Relaxed structures from a DFT study of the reaction O-H* + Hf(NEtMe)4 → O-Hf(NEtMe)3* + HNEtMe (first ligand exchange) on hydroxylated β-Ga2O3(010), with 5.8 terminal OH and 5.8 bridging OH per nm²

They can include metastable forms and reference structures, such as a clean host or a free molecule. Learned potentials proposed many of the starting structures, and made any amorphous part.

A slab (C12Ga48H64HfN4O88), relaxed in r2SCAN+rVV10 with the first 64 atoms held:
217
Lattice="11.595 0 0 -2.9132 11.8541 0 0 0 30" pbc="T T F"
H 0.086 2.013 6
H 5.876 2.017 6.003
H 3.481 5.823 6.08
H 9.279 5.826 6.08
H 0.776 6.104 6.14
H 6.575 6.106 6.142
H 3.143 9.469 6.338
H 8.938 9.467 6.337
O 2.661 6.245 6.366
O 8.458 6.245 6.366
O -0.102 5.953 6.536
O 5.697 5.956 6.538
O 2.764 10.25 6.752
O 8.56 10.249 6.75
O -0.211 1.915 6.909
O 5.583 1.913 6.912
H -0.789 7.461 7.334
H 5.008 7.463 7.335
H 4.661 0.448 7.402
H 10.461 0.448 7.402
H -1.98 11.414 7.382
H 3.818 11.414 7.382
H 4.384 3.201 7.571
H 10.173 3.206 7.567
Ga 0.117 4.928 8.009
Ga 5.914 4.929 8.009
Ga 2.827 6.977 7.999
Ga 8.624 6.977 8
O 1.466 0.061 8.066
O 7.262 0.062 8.067
O -1.32 7.886 8.054
O 4.476 7.888 8.054
O 1.3 11.826 8.138
O 7.098 11.827 8.137
O 1.547 3.789 8.156
O 7.344 3.789 8.156
O 4.306 3.982 8.152
O 10.102 3.982 8.155
O 1.374 8.075 8.206
O 7.172 8.075 8.206
Ga 1.709 9.922 8.244
Ga 7.506 9.922 8.244
Ga 1.116 1.959 8.26
Ga 6.912 1.959 8.261
Ga 2.921 4.041 9.534
Ga 8.717 4.042 9.535
Ga 4.236 1.048 9.644
Ga 10.034 1.049 9.644
O 2.686 2.036 9.598
O 8.483 2.036 9.598
O 0.06 5.902 9.586
O 5.857 5.903 9.587
O 2.857 5.961 9.554
O 8.654 5.961 9.554
Ga -0.03 7.827 9.558
Ga 5.768 7.827 9.558
O 0.17 9.834 9.603
O 5.967 9.835 9.604
Ga -1.381 10.825 9.586
Ga 4.416 10.825 9.586
O 2.834 9.941 9.747
O 8.632 9.941 9.747
O 0.026 1.931 9.768
O 5.823 1.93 9.769
O 4.15 3.98 11.049
O 9.947 3.976 11.039
O -1.294 7.887 11.042
O 4.504 7.878 11.041
O 1.541 3.846 11.135
O 7.337 3.846 11.132
Ga -0.036 4.834 11.063
Ga 5.762 4.84 11.071
Ga 2.896 7.001 11.075
Ga 8.695 7.008 11.067
O 1.331 8.017 11.14
O 7.127 8.016 11.139
O 4.275 0.047 11.19
O 10.076 0.047 11.189
Ga 1.331 1.868 11.223
Ga 7.126 1.866 11.221
Ga 1.552 9.993 11.214
Ga 7.348 9.993 11.215
O -1.401 11.812 11.158
O 4.396 11.812 11.158
Ga 2.987 4.038 12.567
Ga 8.78 4.041 12.552
O 0.052 5.911 12.554
O 5.85 5.902 12.573
O 2.816 5.958 12.594
O 8.614 5.963 12.582
Ga -0.126 7.823 12.566
Ga 5.669 7.819 12.566
Ga 4.353 1.061 12.737
Ga 10.153 1.062 12.735
O 0.177 1.916 12.747
O 5.97 1.918 12.745
O 2.778 2.058 12.66
O 8.574 2.054 12.654
O 0.091 9.799 12.657
O 5.891 9.798 12.65
O 2.709 9.943 12.747
Ga -1.478 10.816 12.716
Ga 4.323 10.813 12.715
O 8.509 9.934 12.751
O 4.293 4.011 14.009
O 10.095 4.007 13.961
O -1.41 7.842 14.042
O 4.39 7.842 14.025
Ga 0.088 4.893 14.066
Ga 5.885 4.888 14.092
Ga 2.808 6.953 14.14
Ga 8.598 6.957 14.123
O 1.641 3.908 14.168
O 7.442 3.908 14.162
O 1.254 7.944 14.163
O 7.047 7.943 14.165
Ga 1.448 9.957 14.235
Ga 7.247 9.956 14.238
O 4.262 0.03 14.26
O 10.075 0.027 14.256
Ga 1.404 1.896 14.273
Ga 7.215 1.898 14.257
O -1.437 11.824 14.27
O 4.37 11.828 14.266
Ga 3.21 3.995 15.525
Ga 9.041 3.983 15.502
Ga -0.267 7.826 15.53
Ga 5.512 7.843 15.535
O 5.824 1.968 15.644
O 2.788 2.165 15.635
O 8.589 2.163 15.627
O 0.113 5.947 15.594
O 5.907 5.942 15.62
O 0.042 9.674 15.601
O 5.848 9.693 15.585
O 0.026 1.98 15.66
O 2.854 5.891 15.684
O 8.642 5.883 15.66
O 2.747 9.898 15.733
Ga 4.213 1.026 15.827
Ga 10.021 1.028 15.82
O 8.551 9.872 15.764
Ga -1.396 10.793 15.812
Ga 4.403 10.8 15.809
H 5.789 2.732 16.246
H -0.101 2.803 16.188
H -0.391 5.354 16.241
H 5.44 5.455 16.341
H 9.202 6.348 16.33
H 3.392 6.399 16.363
H 2.219 10.326 16.45
H 8.014 10.303 16.474
O 10.404 4.081 16.759
O 4.519 4.05 16.889
O 4.443 7.524 17.019
O -1.325 7.525 17.095
H -1.911 8.274 17.306
O 1.542 11.835 17.283
O 7.31 11.84 17.278
H 4.041 8.311 17.4
O -1.209 11.588 17.412
O 4.558 11.507 17.455
H 6.646 0.063 17.744
H 0.895 0.178 17.692
H 10.28 4.5 17.703
H 1.108 7.138 17.701
H 0.667 11.684 17.685
H 6.43 11.694 17.673
H 4.192 4.065 17.793
H 7.093 8.374 17.776
H 1.669 8.81 17.938
H 1.149 4.584 17.955
H 7.69 6.744 18.102
C 1.505 7.842 18.44
C 7.474 7.71 18.573
H 2.485 7.437 18.721
H 7.914 10.223 18.948
C 1.169 4.44 19.04
H -0.468 3.057 19.166
H 8.728 3.606 19.153
N 10.337 5.001 19.178
N 8.644 8.277 19.217
H 1.887 3.648 19.268
H 6.636 7.559 19.27
H 1.521 5.368 19.497
Hf -1.246 7.124 19.509
C -0.204 4.051 19.559
H 8.263 5.258 19.575
N 0.614 7.971 19.576
H -1.274 10.408 19.61
C 9.055 4.509 19.692
C 8.328 9.594 19.749
H 1.27 9.882 20.168
C -2.064 10.289 20.355
H 3.308 8.49 20.463
H 7.528 9.511 20.506
C 1.153 8.869 20.59
H -0.167 3.948 20.653
H -2.34 11.282 20.713
H 9.11 4.265 20.761
C 2.49 8.427 21.183
H -1.668 9.722 21.199
H 0.417 8.944 21.392
N -1.484 6.977 21.535
H 2.431 7.398 21.546
H 0.385 6.022 21.648
H 8.166 7.669 21.684
H 2.75 9.07 22.026
C -0.44 6.318 22.301
C 8.922 7.225 22.335
H 8.508 6.266 22.692
H -0.814 5.412 22.804
H -0.009 6.966 23.077
H -2.007 9.079 23.256
C 9.139 8.128 23.548
H 8.183 8.339 24.034
H -1.807 7.662 24.291

A slab (C9Ga48H55HfN3O88), relaxed in r2SCAN+rVV10 with the first 64 atoms held:
204
Lattice="11.595 0 0 -2.9132 11.8541 0 0 0 30" pbc="T T F"
H 0.086 2.013 6
H 5.876 2.017 6.003
H 3.481 5.823 6.08
H 9.279 5.826 6.08
H 0.776 6.104 6.14
H 6.575 6.106 6.142
H 3.143 9.469 6.338
H 8.938 9.467 6.337
O 2.661 6.245 6.365
O 8.458 6.245 6.366
O -0.102 5.953 6.536
O 5.697 5.956 6.537
O 2.764 10.25 6.752
O 8.56 10.249 6.75
O -0.211 1.915 6.909
O 5.583 1.913 6.912
H -0.789 7.461 7.335
H 5.008 7.463 7.335
H 4.661 0.448 7.402
H 10.461 0.448 7.402
H -1.98 11.414 7.382
H 3.818 11.414 7.382
H 4.384 3.201 7.571
H 10.173 3.206 7.567
Ga 0.117 4.928 8.009
Ga 5.914 4.929 8.009
Ga 2.827 6.977 7.999
Ga 8.624 6.977 8
O 1.466 0.061 8.066
O 7.263 0.061 8.067
O -1.32 7.886 8.054
O 4.477 7.888 8.054
O 1.3 11.826 8.139
O 7.098 11.827 8.137
O 1.547 3.789 8.156
O 7.344 3.789 8.156
O 4.306 3.982 8.152
O 10.102 3.982 8.155
O 1.374 8.075 8.207
O 7.172 8.075 8.207
Ga 1.709 9.922 8.244
Ga 7.506 9.922 8.243
Ga 1.116 1.959 8.26
Ga 6.912 1.959 8.261
Ga 2.921 4.041 9.534
Ga 8.717 4.042 9.535
Ga 4.236 1.048 9.645
Ga 10.034 1.049 9.644
O 2.686 2.036 9.598
O 8.483 2.036 9.598
O 0.06 5.902 9.586
O 5.857 5.903 9.587
O 2.857 5.961 9.554
O 8.654 5.961 9.555
Ga -0.029 7.827 9.558
Ga 5.768 7.827 9.558
O 0.17 9.835 9.603
O 5.967 9.835 9.604
Ga -1.381 10.825 9.586
Ga 4.416 10.825 9.586
O 2.834 9.941 9.747
O 8.632 9.941 9.747
O 0.026 1.931 9.768
O 5.823 1.93 9.769
O -1.298 7.867 11.037
O 4.517 7.878 11.048
O 1.54 3.859 11.135
O 7.343 3.853 11.128
O 4.148 3.986 11.055
O 9.945 3.99 11.059
Ga 5.765 4.843 11.078
Ga -0.037 4.851 11.084
Ga 2.904 7.012 11.061
Ga 8.697 6.974 11.109
O 1.327 8.007 11.129
O 7.135 7.999 11.146
O -1.406 11.825 11.148
O 4.27 0.049 11.184
O 10.078 0.04 11.185
Ga 1.322 1.881 11.215
Ga 7.134 1.876 11.209
Ga 1.541 9.989 11.2
Ga 7.354 9.98 11.216
O 4.401 11.816 11.15
O 2.765 2.082 12.647
O 8.579 2.054 12.64
Ga 2.976 4.068 12.566
Ga 8.782 4.051 12.578
O 0.04 5.89 12.603
O 5.84 5.882 12.599
O 2.813 5.982 12.587
O 8.614 5.959 12.647
Ga -0.136 7.808 12.552
Ga 5.703 7.797 12.573
O 0.091 9.802 12.62
Ga 10.152 1.049 12.73
Ga 4.345 1.091 12.704
O 0.157 1.945 12.742
O 5.963 1.942 12.729
O 5.912 9.782 12.651
O 2.717 9.93 12.717
O 8.512 9.937 12.75
Ga -1.475 10.809 12.69
Ga 4.338 10.783 12.683
O 4.244 4.02 14.032
O -1.425 7.831 14.008
O 4.418 7.861 14.022
O 7.412 3.884 14.143
O 10.065 3.992 14.057
Ga 5.854 4.859 14.125
Ga 2.818 7.021 14.099
O 1.254 7.996 14.125
O 4.302 0.064 14.224
Ga 1.416 1.907 14.226
Ga 7.228 1.868 14.204
O 1.608 3.929 14.201
Ga 0.031 4.897 14.152
O 7.073 7.926 14.215
Ga 7.265 9.944 14.244
Ga 1.456 10 14.188
O -1.409 11.842 14.216
O 4.383 11.801 14.22
O 10.095 0.028 14.26
Ga 8.614 6.878 14.278
Ga 3.133 4.004 15.54
Ga 8.9 3.998 15.532
Ga 5.531 7.837 15.548
Ga -0.273 7.923 15.455
O 0.063 9.776 15.536
O 2.812 2.14 15.594
O 8.581 2.117 15.583
O 5.847 5.912 15.647
O 5.864 9.699 15.598
O 0.102 1.977 15.703
O 5.89 2.001 15.68
O 0.128 6.014 15.664
O 2.732 5.977 15.658
O 2.749 9.891 15.7
Ga 4.266 1.051 15.787
Ga 10.055 1.061 15.81
O 8.695 5.865 15.806
O 8.576 9.922 15.784
Ga 4.403 10.787 15.771
Ga -1.382 10.87 15.785
H 1.067 5.952 15.959
H 5.342 5.479 16.378
H 3.28 6.453 16.359
H 2.207 10.265 16.428
H 0.641 1.728 16.478
H 6.439 1.807 16.46
H 8.022 10.355 16.48
H -2.052 8.502 16.905
O 4.385 7.528 16.969
O -1.331 7.856 16.963
O 9.856 4.03 17.139
O 4.086 4.326 17.064
O 1.598 0.022 17.292
O 4.45 0.044 17.282
O 10.229 0.019 17.285
O 4.466 11.701 17.327
H 6.9 4.225 17.388
H 4.173 8.268 17.541
H 4.34 3.557 17.579
H 0.502 4.68 17.659
H 6.443 11.713 17.682
H 0.662 11.783 17.689
H -2.102 11.732 17.834
H 3.597 11.74 17.751
H 9.519 3.472 17.85
Hf 9.366 6.093 17.967
H 6.27 9.242 18.093
H 7.656 2.123 18.534
H 5.889 2.214 18.507
C 6.878 4.165 18.488
C 0.604 4.966 18.708
H 5.935 4.66 18.789
H 1.544 5.537 18.8
C 6.795 2.692 18.897
N 8.415 7.744 18.898
H 8.758 9.861 18.868
N 8.013 4.874 19.021
N -0.526 5.81 19.078
H 6.523 6.898 19.099
H -1.395 8.864 19.102
H 1.575 3.085 19.17
C 6.27 9.027 19.166
C 9.137 8.934 19.33
H -0.182 3.073 19.405
C 0.723 3.676 19.519
C 7.074 7.763 19.471
H 5.236 8.9 19.498
H 6.665 9.907 19.677
H 6.756 2.588 19.982
C -0.284 6.482 20.341
H 0.605 7.132 20.291
H 9.039 9.077 20.419
C 7.989 4.915 20.47
H 0.867 3.869 20.583
H -1.134 7.107 20.619
H 7.129 7.662 20.57
H 8.674 5.68 20.841
H 8.294 3.964 20.93
H 6.986 5.157 20.856
H -0.122 5.775 21.166

A slab (C9Ga48H55HfN3O88), relaxed in r2SCAN+rVV10 with the first 64 atoms held:
204
Lattice="11.595 0 0 -2.9132 11.8541 0 0 0 30" pbc="T T F"
H 0.086 2.013 6
H 5.876 2.017 6.003
H 3.481 5.823 6.08
H 9.279 5.826 6.08
H 0.776 6.104 6.14
H 6.575 6.106 6.142
H 3.143 9.469 6.338
H 8.938 9.467 6.337
O 2.661 6.245 6.365
O 8.458 6.245 6.366
O -0.102 5.953 6.536
O 5.697 5.956 6.537
O 2.764 10.25 6.752
O 8.56 10.249 6.75
O -0.211 1.915 6.909
O 5.583 1.913 6.912
H -0.789 7.461 7.335
H 5.008 7.463 7.335
H 4.661 0.448 7.402
H 10.461 0.448 7.402
H -1.98 11.414 7.382
H 3.818 11.414 7.382
H 4.384 3.201 7.571
H 10.173 3.206 7.567
Ga 0.117 4.928 8.009
Ga 5.914 4.929 8.009
Ga 2.827 6.977 7.999
Ga 8.624 6.977 8
O 1.466 0.061 8.066
O 7.263 0.061 8.067
O -1.32 7.886 8.054
O 4.477 7.888 8.054
O 1.3 11.826 8.139
O 7.098 11.827 8.137
O 1.547 3.789 8.156
O 7.344 3.789 8.156
O 4.306 3.982 8.152
O 10.102 3.982 8.155
O 1.374 8.075 8.207
O 7.172 8.075 8.207
Ga 1.709 9.922 8.244
Ga 7.506 9.922 8.243
Ga 1.116 1.959 8.26
Ga 6.912 1.959 8.261
Ga 2.921 4.041 9.534
Ga 8.717 4.042 9.535
Ga 4.236 1.048 9.645
Ga 10.034 1.049 9.644
O 2.686 2.036 9.598
O 8.483 2.036 9.598
O 0.06 5.902 9.586
O 5.857 5.903 9.587
O 2.857 5.961 9.554
O 8.654 5.961 9.555
Ga -0.029 7.827 9.558
Ga 5.768 7.827 9.558
O 0.17 9.835 9.603
O 5.967 9.835 9.604
Ga -1.381 10.825 9.586
Ga 4.416 10.825 9.586
O 2.834 9.941 9.747
O 8.632 9.941 9.747
O 0.026 1.931 9.768
O 5.823 1.93 9.769
O 4.15 3.978 11.048
O -1.299 7.865 11.038
O 4.514 7.884 11.045
O 1.539 3.855 11.127
O 7.344 3.852 11.131
O 9.946 3.993 11.056
Ga 5.764 4.835 11.069
Ga -0.035 4.852 11.083
Ga 2.905 7.016 11.059
Ga 8.693 6.973 11.11
O 1.329 8.011 11.135
O 7.133 8.002 11.144
O -1.404 11.821 11.148
O 10.075 0.04 11.183
O 4.273 0.05 11.188
Ga 1.323 1.876 11.211
Ga 7.133 1.873 11.216
Ga 1.546 9.992 11.208
Ga 7.353 9.981 11.213
O 4.401 11.814 11.156
O 2.768 2.077 12.647
O 8.575 2.061 12.648
Ga 8.784 4.05 12.573
Ga 2.972 4.059 12.552
O 0.044 5.897 12.6
O 5.847 5.892 12.575
O 2.81 5.971 12.573
Ga -0.138 7.812 12.552
Ga 5.696 7.804 12.571
O 0.095 9.794 12.628
Ga 10.143 1.05 12.728
Ga 4.351 1.088 12.716
O 0.151 1.942 12.73
O 5.969 1.938 12.733
O 8.615 5.959 12.652
O 5.904 9.786 12.652
O 2.717 9.943 12.736
O 8.513 9.928 12.744
Ga -1.473 10.801 12.689
Ga 4.337 10.801 12.704
O 4.263 4.038 14.009
O 10.07 3.993 14.042
O -1.41 7.822 14.023
O 4.408 7.827 14.017
Ga 0.039 4.893 14.142
Ga 5.865 4.9 14.106
Ga 2.815 6.969 14.106
O 10.083 0.016 14.25
O 4.29 0.069 14.241
Ga 1.4 1.907 14.212
Ga 7.214 1.883 14.24
O 1.613 3.925 14.163
O 7.405 3.897 14.171
O 7.066 7.919 14.206
O 1.279 7.988 14.155
Ga 7.257 9.93 14.235
Ga 1.47 10.006 14.215
O -1.422 11.841 14.211
O 4.363 11.82 14.248
Ga 8.617 6.887 14.281
Ga 3.161 3.993 15.505
Ga 8.924 4.003 15.525
Ga -0.238 7.912 15.455
O 0.056 9.774 15.523
O 5.827 1.975 15.643
O 8.592 2.129 15.586
O 2.763 2.157 15.605
Ga 5.501 7.842 15.561
O 5.837 9.692 15.572
O 0.079 1.987 15.679
O 2.736 5.903 15.673
O 5.868 5.938 15.654
O 0.126 5.982 15.67
Ga 10.046 1.044 15.8
Ga 4.209 1.053 15.811
O 8.738 5.878 15.813
O 2.741 9.935 15.763
O 8.571 9.889 15.763
Ga 4.411 10.818 15.807
Ga -1.396 10.854 15.772
H 1.052 5.898 15.991
H 5.847 2.708 16.277
H 3.313 6.479 16.332
H 5.382 5.437 16.356
H 0.624 1.759 16.454
H 8.023 10.317 16.466
H 2.202 10.386 16.462
O 4.423 4.068 16.886
O 4.19 7.533 16.886
O -1.195 7.845 17.028
H -1.924 8.481 17.04
O 9.886 4.034 17.133
H 3.669 8.317 17.093
O 4.412 0.011 17.272
O 10.26 0.022 17.282
O -1.343 11.835 17.293
O 4.627 11.52 17.445
H 7.146 4.035 17.503
H 6.655 8.356 17.546
H 0.632 11.731 17.69
H 6.462 11.7 17.656
H 6.77 0.155 17.755
H 9.645 3.378 17.795
H 4.093 4.121 17.787
H -2.178 11.746 17.774
Hf 9.457 6.071 17.949
H 0.724 7.492 18.123
H 6.566 6.703 18.184
C 6.892 7.717 18.437
H 1.668 6.056 18.548
C 7.121 4.025 18.607
N 8.315 7.7 18.649
H 6.231 2.048 18.707
H 8.003 2.033 18.718
H 8.497 9.826 18.677
H 6.144 4.472 18.874
C 0.854 6.727 18.892
N -0.378 5.971 19.025
C 7.12 2.57 19.077
N 8.187 4.851 19.113
C 8.817 8.924 19.235
H 0.597 4.108 19.324
H -1.686 8.915 19.259
H 4.975 8.065 19.354
C 6.026 8.247 19.579
H 6.156 9.321 19.722
C -0.149 4.764 19.808
H 10.523 4.193 19.917
H 2.226 8.003 19.98
H 7.105 2.511 20.166
C 1.315 7.429 20.169
H 8.473 9.073 20.268
C 7.994 5.176 20.512
H 6.276 7.743 20.515
H 0.541 8.114 20.52
H 6.987 5.582 20.704
H 0.216 4.983 20.819
H 8.716 5.932 20.827
H 1.532 6.722 20.97
H 8.123 4.305 21.171

A slab (C9Ga48H55HfN3O88), relaxed in r2SCAN+rVV10 with the first 64 atoms held:
204
Lattice="11.595 0 0 -2.9132 11.8541 0 0 0 30" pbc="T T F"
H 0.086 2.013 6
H 5.876 2.017 6.003
H 3.481 5.823 6.08
H 9.279 5.826 6.08
H 0.776 6.104 6.14
H 6.575 6.106 6.142
H 3.143 9.469 6.338
H 8.938 9.467 6.337
O 2.661 6.245 6.365
O 8.458 6.245 6.366
O -0.102 5.953 6.536
O 5.697 5.956 6.537
O 2.764 10.25 6.752
O 8.56 10.249 6.75
O -0.211 1.915 6.909
O 5.583 1.913 6.912
H -0.789 7.461 7.335
H 5.008 7.463 7.335
H 4.661 0.448 7.402
H 10.461 0.448 7.402
H -1.98 11.414 7.382
H 3.818 11.414 7.382
H 4.384 3.201 7.571
H 10.173 3.206 7.567
Ga 0.117 4.928 8.009
Ga 5.914 4.929 8.009
Ga 2.827 6.977 7.999
Ga 8.624 6.977 8
O 1.466 0.061 8.066
O 7.263 0.061 8.067
O -1.32 7.886 8.054
O 4.477 7.888 8.054
O 1.3 11.826 8.139
O 7.098 11.827 8.137
O 1.547 3.789 8.156
O 7.344 3.789 8.156
O 4.306 3.982 8.152
O 10.102 3.982 8.155
O 1.374 8.075 8.207
O 7.172 8.075 8.207
Ga 1.709 9.922 8.244
Ga 7.506 9.922 8.243
Ga 1.116 1.959 8.26
Ga 6.912 1.959 8.261
Ga 2.921 4.041 9.534
Ga 8.717 4.042 9.535
Ga 4.236 1.048 9.645
Ga 10.034 1.049 9.644
O 2.686 2.036 9.598
O 8.483 2.036 9.598
O 0.06 5.902 9.586
O 5.857 5.903 9.587
O 2.857 5.961 9.554
O 8.654 5.961 9.555
Ga -0.029 7.827 9.558
Ga 5.768 7.827 9.558
O 0.17 9.835 9.603
O 5.967 9.835 9.604
Ga -1.381 10.825 9.586
Ga 4.416 10.825 9.586
O 2.834 9.941 9.747
O 8.632 9.941 9.747
O 0.026 1.931 9.768
O 5.823 1.93 9.769
O -1.298 7.869 11.036
O 4.517 7.879 11.048
O 1.539 3.859 11.132
O 7.343 3.85 11.127
O 4.148 3.985 11.053
O 9.945 3.989 11.057
Ga 5.765 4.838 11.073
Ga -0.038 4.851 11.083
Ga 2.904 7.015 11.058
Ga 8.697 6.973 11.11
O 1.328 8.011 11.13
O 7.135 7.998 11.146
O -1.407 11.824 11.147
O 10.078 0.038 11.184
O 4.271 0.052 11.187
Ga 1.323 1.88 11.213
Ga 7.133 1.872 11.211
Ga 1.543 9.993 11.203
Ga 7.354 9.979 11.216
O 4.402 11.813 11.154
O 8.581 2.049 12.643
O 2.765 2.084 12.645
Ga 8.783 4.047 12.576
Ga 2.971 4.069 12.561
O 0.039 5.896 12.599
O 5.843 5.879 12.591
O 2.81 5.983 12.581
O 8.618 5.957 12.648
Ga -0.136 7.814 12.551
Ga 5.703 7.794 12.572
O 0.093 9.805 12.622
Ga 10.152 1.044 12.732
Ga 4.345 1.091 12.713
O 0.155 1.944 12.736
O 5.967 1.938 12.732
O 5.911 9.779 12.654
O 2.716 9.939 12.724
O 8.511 9.934 12.749
Ga -1.476 10.807 12.69
Ga 4.34 10.786 12.692
O 4.242 4.032 14.027
O 10.073 3.988 14.049
O -1.424 7.832 14.007
O 4.416 7.848 14.023
O 7.425 3.884 14.14
Ga 5.864 4.85 14.11
Ga 0.032 4.903 14.146
Ga 2.812 7.015 14.095
O 1.257 8 14.127
O 4.301 0.081 14.243
Ga 1.408 1.906 14.218
Ga 7.232 1.862 14.213
O 1.609 3.94 14.191
O 7.076 7.916 14.213
Ga 7.267 9.937 14.247
Ga 1.461 10.016 14.2
O -1.416 11.842 14.212
O 4.382 11.797 14.236
O 10.09 0.023 14.262
Ga 8.62 6.872 14.281
Ga -0.266 7.931 15.448
Ga 3.136 4.005 15.527
Ga 8.919 3.994 15.529
Ga 5.534 7.822 15.541
O 0.063 9.783 15.533
O 5.854 2.038 15.622
O 2.782 2.15 15.585
O 8.576 2.118 15.594
O 5.861 5.901 15.636
O 5.865 9.68 15.596
O 0.089 1.979 15.689
O 0.125 6.017 15.661
O 2.729 5.98 15.672
O 2.75 9.894 15.712
Ga 4.247 1.085 15.809
Ga 10.049 1.055 15.815
O 8.715 5.861 15.812
O 8.581 9.916 15.783
Ga 4.412 10.782 15.789
Ga -1.382 10.877 15.785
H 1.065 5.957 15.957
H 3.304 6.483 16.341
H 5.356 5.444 16.353
H 2.217 10.297 16.434
H 0.632 1.76 16.469
H 6.293 2.172 16.474
H 8.027 10.351 16.479
H -2.021 8.505 16.934
O 4.234 4.143 16.997
O 4.389 7.495 16.975
O -1.304 7.855 16.968
O 9.914 4.008 17.115
O 1.6 0.014 17.298
O 4.472 0.044 17.271
O 10.246 0.013 17.286
H 6.927 4.297 17.372
O 4.539 11.562 17.404
H 4.111 8.264 17.48
H 0.56 4.629 17.605
H 6.461 11.696 17.684
H 0.701 11.786 17.71
H 9.545 3.482 17.837
H 3.81 4.468 17.797
H -2.126 11.759 17.811
H 3.674 11.812 17.756
Hf 9.437 6.072 17.957
H 6.344 9.153 18.108
H 7.62 2.108 18.378
H 5.847 2.295 18.439
C 6.93 4.18 18.467
C 0.688 4.923 18.65
H 1.631 5.5 18.717
C 6.8 2.693 18.805
H 6.006 4.686 18.809
N 8.505 7.695 18.943
H 8.837 9.815 18.889
N 8.096 4.831 19.005
N -0.427 5.772 19.037
H 1.662 3.033 19.092
H -1.313 8.828 19.135
H 6.625 6.831 19.154
C 6.346 8.958 19.184
H -0.083 3.045 19.395
C 9.218 8.894 19.362
C 0.831 3.639 19.469
C 7.163 7.709 19.514
H 5.312 8.827 19.512
H 6.73 9.851 19.68
H 6.807 2.534 19.884
C -0.17 6.428 20.307
H 0.732 7.06 20.262
H 9.118 9.05 20.449
H 1.019 3.84 20.524
C 8.098 4.822 20.455
H -1.007 7.067 20.589
H 7.217 7.623 20.614
H 8.815 5.55 20.839
H 8.374 3.846 20.878
H 7.11 5.086 20.867
H -0.023 5.711 21.127
